Relaxed structures from a DFT study of these cases:
- the sublimation Pr(C2H12B2N)3(s) → Pr(C2H12B2N)3(g) (C2H12B2N has SMILES [BH3-][N+]([BH3-])(C)C); chain structure, 4 formula units per primitive cell
- the sublimation 2 Pr(C2H12B2N)3(s) → Pr2B12C12H72N6(g) (C2H12B2N has SMILES [BH3-][N+]([BH3-])(C)C); chain structure, 4 formula units per primitive cell
- solid Pr(C2H12B2N)3 (C2H12B2N has SMILES [BH3-][N+]([BH3-])(C)C); chain structure, 4 formula units per primitive cell
- gaseous Pr(C2H12B2N)3 (C2H12B2N has SMILES [BH3-][N+]([BH3-])(C)C); 4 formula units per primitive cell
- gaseous Pr2B12C12H72N6, the dimer of Pr(C2H12B2N)3 (C2H12B2N has SMILES [BH3-][N+]([BH3-])(C)C); 4 formula units per primitive cell

They can include metastable forms, forms that only their symmetry keeps from distorting, and reference structures, such as a clean host or a free molecule. Many lattices were held, and may come from another functional.

The crystal (Pr(C2H12B2N)3), relaxed in rev-vdW-DF2 with the lattice free:
{"group": "P2_1/c", "cell": {"a": 12.308, "b": 10.777, "c": 14.291, "beta": 95.76}, "sites": [["B", "4e", 0.0185, 0.5447, 0.207], ["B", "4e", 0.116, 0.229, 0.3178], ["B", "4e", 0.2135, 0.024, 0.9938], ["B", "4e", 0.2669, 0.6693, 0.402], ["B", "4e", 0.3203, 0.0099, 0.6333], ["B", "4e", 0.4046, 0.1649, 0.7582], ["C", "4e", 0.1011, 0.0756, 0.4439], ["C", "4e", 0.1669, 0.6903, 0.546], ["C", "4e", 0.1828, 0.0126, 0.3044], ["C", "4e", 0.3559, 0.6251, 0.5645], ["C", "4e", 0.4202, 0.1998, 0.587], ["C", "4e", 0.476, 0.5327, 0.8338], ["H", "4e", 0.0184, 0.5441, 0.2936], ["H", "4e", 0.0355, 0.0627, 0.681], ["H", "4e", 0.0367, 0.1317, 0.471], ["H", "4e", 0.0456, 0.2012, 0.8427], ["H", "4e", 0.0888, 0.6822, 0.5017], ["H", "4e", 0.0909, 0.5227, 0.9617], ["H", "4e", 0.0946, 0.611, 0.1867], ["H", "4e", 0.1249, 0.0268, 0.9439], ["H", "4e", 0.126, 0.2454, 0.2335], ["H", "4e", 0.1562, 0.6545, 0.6167], ["H", "4e", 0.1693, 0.5858, 0.8202], ["H", "4e", 0.1777, 0.6642, 0.3535], ["H", "4e", 0.1811, 0.108, 0.4754], ["H", "4e", 0.1819, 0.0265, 0.2282], ["H", "4e", 0.1927, 0.7119, 0.0512], ["H", "4e", 0.2025, 0.0717, 0.0695], ["H", "4e", 0.2047, 0.2446, 0.863], ["H", "4e", 0.2349, 0.0721, 0.6291], ["H", "4e", 0.262, 0.0427, 0.3396], ["H", "4e", 0.2842, 0.0817, 0.9548], ["H", "4e", 0.2985, 0.7239, 0.9061], ["H", "4e", 0.3178, 0.2226, 0.7485], ["H", "4e", 0.3189, 0.5698, 0.1963], ["H", "4e", 0.3273, 0.5411, 0.0582], ["H", "4e", 0.3353, 0.6037, 0.3672], ["H", "4e", 0.3431, 0.2483, 0.0828], ["H", "4e", 0.3456, 0.5869, 0.6345], ["H", "4e", 0.3817, 0.7227, 0.5715], ["H", "4e", 0.4018, 0.082, 0.8184], ["H", "4e", 0.4086, 0.5979, 0.8147], ["H", "4e", 0.4188, 0.5712, 0.533], ["H", "4e", 0.4296, 0.1571, 0.5181], ["H", "4e", 0.4652, 0.0099, 0.4024], ["H", "4e", 0.4766, 0.0407, 0.2805], ["H", "4e", 0.4792, 0.2356, 0.782], ["H", "4e", 0.4889, 0.2365, 0.1058], ["N", "4e", 0.0947, 0.0899, 0.3397], ["N", "4e", 0.2511, 0.616, 0.5032], ["N", "4e", 0.4189, 0.1014, 0.6601], ["Pr", "4e", 0.2023, 0.048, 0.7938]]}

A free molecule (6 B, 6 C, 36 H, 3 N and 1 Pr atoms), relaxed in rev-vdW-DF2:
52
pbc="F F F"
H -2.104 -3.525 1.948
H -2.226 -2.054 3.349
H -3.885 -3.115 2.84
H 1.9 2.557 4.017
H 0.251 2.226 3.403
H 0.984 3.841 3.144
H 2.829 4.096 1.586
H 3.456 2.666 0.705
H 3.741 2.813 2.467
H 0.626 -1.884 -4.834
H 0.811 -2.724 -3.262
H 2.266 -2.331 -4.232
H 2.979 -0.025 -4.467
H 2.052 1.281 -3.664
H 1.337 0.42 -5.064
H -3.243 -3.06 -0.212
H -4.133 -1.547 -0.611
H -4.8 -2.714 0.592
H -4.281 0.228 1.083
H -3.497 -0.028 2.684
H -4.945 -0.977 2.248
H 2.87 0.505 2.916
H 0.505 3.802 0.661
H 3.405 -1.214 -2.25
H -0.818 -0.074 -3.79
H 1.008 0.141 2.276
H 2.54 0.343 0.949
H 1.22 2.214 -0.326
H -0.335 2.015 0.98
H 2.358 0.283 -1.421
H 1.761 -1.649 -1.184
H 0.008 0.903 -2.242
H -0.551 -1.039 -2.048
H -1.09 -1.851 0.306
H -2.011 -0.137 -0.141
H -1.22 -0.391 1.676
B -2.806 -2.671 2.469
C 1.188 2.762 3.205
C 3.03 3.017 1.654
C 1.261 -1.99 -3.943
C 1.974 0.312 -4.174
C -3.882 -2.263 0.189
C -4.028 -0.515 1.857
N 1.757 2.287 1.913
N 1.365 -0.679 -3.244
N -3.159 -1.581 1.294
B 2.073 0.73 2.035
B 0.732 2.618 0.747
B 2.294 -0.83 -1.968
B -0.089 -0.197 -2.834
B -1.851 -0.982 0.784
Pr 0.374 -0.015 -0.07

A free molecule (6 B, 6 C, 36 H, 3 N and 1 Pr atoms), relaxed in rev-vdW-DF2:
52
pbc="F F F"
H -2.732 2.55 2.582
H -2.036 3.008 4.437
H -0.912 3.436 2.796
H 3.163 2.587 0.039
H 3.611 3.318 -1.532
H 4.597 1.974 -0.845
H 3.321 2.061 -3.579
H 2.652 0.4 -3.525
H 4.302 0.71 -2.897
H -3.566 -2.97 -2.607
H -3.592 -2.16 -1.008
H -3.258 -3.917 -1.104
H -1.16 -4.701 -2.024
H 0.055 -3.523 -2.614
H -1.466 -3.759 -3.531
H 0.86 2.035 3.824
H 0.654 0.328 4.363
H -0.14 1.676 5.26
H -1.544 -0.744 4.103
H -2.894 0.203 3.382
H -2.288 0.629 5.007
H 3.816 -0.428 -0.702
H 1.291 3.037 -2.48
H -1.164 -3.679 0.313
H -1.95 -1.255 -3.562
H 2.239 0.277 0.308
H 1.98 -0.776 -1.42
H 0.547 1.181 -2.406
H 0.809 2.259 -0.698
H 0.201 -2.376 -0.376
H -1.571 -1.711 0.359
H -0.234 -1.065 -2.541
H -1.98 -0.368 -1.761
H 0.162 1.524 1.459
H -0.11 -0.385 1.979
H -1.64 0.667 1.245
B -1.746 2.692 3.29
C 3.582 2.384 -0.954
C 3.289 1.125 -3.002
C -3.115 -2.949 -1.604
C -1.019 -3.733 -2.527
C 0.164 1.312 4.269
C -1.999 0.256 4.014
N 2.716 1.393 -1.654
N -1.659 -2.657 -1.721
N -1.041 1.215 3.404
B 2.708 0.04 -0.824
B 1.262 2.019 -1.829
B -1.022 -2.629 -0.27
B -1.456 -1.267 -2.458
B -0.65 0.757 2.002
Pr -0.037 -0.002 -0.377

A free molecule (12 B, 12 C, 72 H, 6 N and 2 Pr atoms), relaxed in rev-vdW-DF2:
104
pbc="F F F"
H -1.733 0.842 2.843
H -0.169 2.006 2.243
H -1.793 2.816 3.127
H -1.681 -4.626 0.161
H -2.194 -2.915 0.011
H -3.165 -4.045 1.006
H -2.288 -4.852 3.121
H -0.661 -4.329 3.667
H -0.812 -5.446 2.274
H 3.02 1.271 6.626
H 3.548 0.618 5.042
H 3.662 -0.41 6.506
H 1.634 -1.264 7.536
H 0.04 -0.855 6.827
H 0.989 0.416 7.66
H 0.846 5.381 -4.138
H -0.107 4.805 -2.734
H -0.956 5.426 -4.185
H -0.941 4.127 -6.238
H -0.069 2.562 -6.293
H 0.861 4.09 -6.194
H -1.929 -4.26 -2.995
H -0.319 -3.623 -2.523
H -0.554 -4.314 -4.161
H -1.905 -3.113 -5.793
H -2.648 -1.544 -5.347
H -3.274 -3.058 -4.62
H -3.489 0.524 1.26
H -3.987 1.762 0.059
H -4.006 2.146 1.821
H -2.467 3.573 -0.518
H -1.04 3.871 0.532
H -2.688 4.087 1.197
H 4.861 -0.161 -1.532
H 4.499 -1.269 -0.171
H 5.254 0.325 0.159
H 3.951 2.32 0.094
H 2.289 2.292 -0.565
H 3.675 1.982 -1.656
H 0.666 -3.943 0.785
H -3.147 -2.411 2.929
H 2.384 -2.334 5.336
H 0.735 1.985 5.653
H 2.21 3.226 -4.188
H -2.423 3.352 -4.29
H 0.43 -2.236 -5.288
H -3.089 -2.084 -2.275
H 0.064 -2.028 0.693
H 0.813 -2.797 2.42
H -1.339 -1.938 3.638
H -1.951 -1.229 1.837
H 0.607 -1.786 4.593
H 2.328 -1.102 3.756
H -0.27 0.496 4.756
H 1.434 1.237 3.926
H 2.376 -0.953 1.366
H 3.575 0.568 1.942
H 1.716 0.973 1.301
H 1.083 2.625 -2.634
H 1.124 1.545 -4.354
H -1.425 1.619 -4.437
H -1.407 2.676 -2.699
H -0.441 -0.508 -4.762
H 0.682 -1.548 -3.422
H -2.342 -0.423 -3.118
H -1.243 -1.472 -1.767
H -0.959 0.108 0.417
H -1.98 0.951 -1.059
H -0.246 1.793 -0.435
H 2.472 -1.525 -1.437
H 1.05 -0.282 -0.824
H 2.199 0.21 -2.427
B -1.397 1.942 2.387
C -2.146 -3.778 0.688
C -1.271 -4.59 2.792
C 3.072 0.368 5.999
C 1.053 -0.481 7.026
C -0.077 4.868 -3.83
C -0.059 3.578 -5.877
C -1.029 -3.737 -3.354
C -2.371 -2.54 -4.977
C -3.484 1.596 1.024
C -2.07 3.494 0.507
C 4.542 -0.218 -0.479
C 3.286 1.837 -0.638
N -1.327 -3.422 1.876
N 1.7 -0.137 5.735
N -0.098 3.492 -4.393
N -1.405 -2.388 -3.858
N -2.072 2.071 0.944
N 3.185 0.383 -0.333
B 0.141 -3.04 1.405
B -1.996 -2.187 2.615
B 1.773 -1.425 4.813
B 0.854 0.976 4.991
B 2.7 0.226 1.17
B 1.168 2.693 -3.873
B -1.428 2.755 -3.938
B -0.103 -1.643 -4.376
B -2.074 -1.562 -2.685
B -1.267 1.193 -0.068
B 2.186 -0.358 -1.313
Pr 0.28 -0.449 2.588
Pr -0.203 0.555 -2.606

A free molecule (12 B, 12 C, 72 H, 6 N and 2 Pr atoms), relaxed in rev-vdW-DF2:
104
pbc="F F F"
H 2.374 -1.083 -1.43
H 2.932 -0.201 0.325
H 4.093 -1.603 -0.509
H 4.803 1.036 -5.532
H 4.674 -0.1 -4.15
H 6.118 0.949 -4.3
H 5.92 3.335 -3.903
H 4.326 4.036 -3.478
H 4.611 3.428 -5.14
H 0.512 3.952 3.055
H -0.451 3.377 1.654
H -0.013 5.111 1.778
H 2.298 5.796 1.479
H 3.548 4.566 1.106
H 2.82 4.62 2.743
H -1.456 2.441 4.139
H -0.234 1.26 3.564
H -0.906 1.107 5.22
H -3.218 0.428 5.525
H -4.231 0.055 4.094
H -3.762 1.752 4.428
H -4.041 -6.191 -0.27
H -3.969 -4.673 -1.222
H -5.499 -5.139 -0.416
H -5.67 -5.024 2.003
H -4.259 -4.488 2.969
H -4.219 -6.083 2.152
H 3.412 -3.931 -0.135
H 1.978 -3.634 -1.169
H 1.772 -4.435 0.423
H 2.239 -3.178 2.455
H 2.526 -1.41 2.365
H 3.804 -2.544 1.821
H -2.82 -0.078 -4.377
H -1.301 -0.947 -3.987
H -1.227 0.746 -4.574
H -2.142 2.526 -3.189
H -2.64 2.178 -1.501
H -3.668 1.621 -2.86
H 2.482 2.012 -5.055
H 5.864 1.75 -1.896
H 0.936 5.149 -0.582
H 2.274 2.118 2.66
H -2.891 2.056 2.037
H -1.498 -1.342 4.866
H -5.703 -2.843 0.666
H -1.96 -5.546 1.078
H 2.406 0.714 -3.521
H 2.241 2.714 -3.193
H 4.096 2.588 -1.474
H 4.233 0.589 -1.802
H 2.36 3.789 -0.935
H 0.426 3.213 -0.667
H 3.093 2.143 0.828
H 1.162 1.56 1.084
H 0.284 -0.24 -2.21
H 0.066 1.712 -2.591
H -0.457 0.988 -0.804
H -1.499 0.72 1.482
H -3.431 0.145 1.747
H -2.668 -1.702 3.284
H -0.736 -1.116 3.027
H -4.138 -2.304 1.793
H -3.966 -2.393 -0.229
H -2.085 -3.772 2.002
H -1.94 -3.864 -0.024
H 0.074 -2.18 -0.513
H 0.09 -2.773 1.397
H 0.438 -0.857 0.952
H -2.897 -0.033 -0.589
H -3.734 -0.827 -2.226
H -1.981 -1.577 -1.563
B 2.947 -1.246 -0.344
C 5.032 0.888 -4.465
C 4.835 3.268 -4.075
C 0.326 4.083 1.978
C 2.627 4.763 1.669
C -1.134 1.389 4.18
C -3.434 0.703 4.481
C -4.402 -5.154 -0.335
C -4.573 -5.044 2.076
C 2.343 -3.676 -0.134
C 2.719 -2.374 1.878
C -1.804 0.028 -3.971
C -2.634 1.795 -2.53
N 4.346 1.929 -3.656
N 1.575 3.815 1.219
N -2.214 0.515 3.654
N -3.981 -4.4 0.875
N 2.153 -2.339 0.497
N -1.882 0.506 -2.56
B 2.782 1.837 -3.893
B 4.673 1.7 -2.118
B 1.302 4.019 -0.333
B 2.054 2.328 1.484
B -0.444 0.734 -2.015
B -2.531 0.901 2.15
B -1.747 -1.002 3.729
B -4.496 -2.901 0.767
B -2.401 -4.42 0.986
B 0.633 -2.018 0.571
B -2.68 -0.562 -1.69
Pr 1.998 1.385 -1.206
Pr -1.964 -1.618 0.943
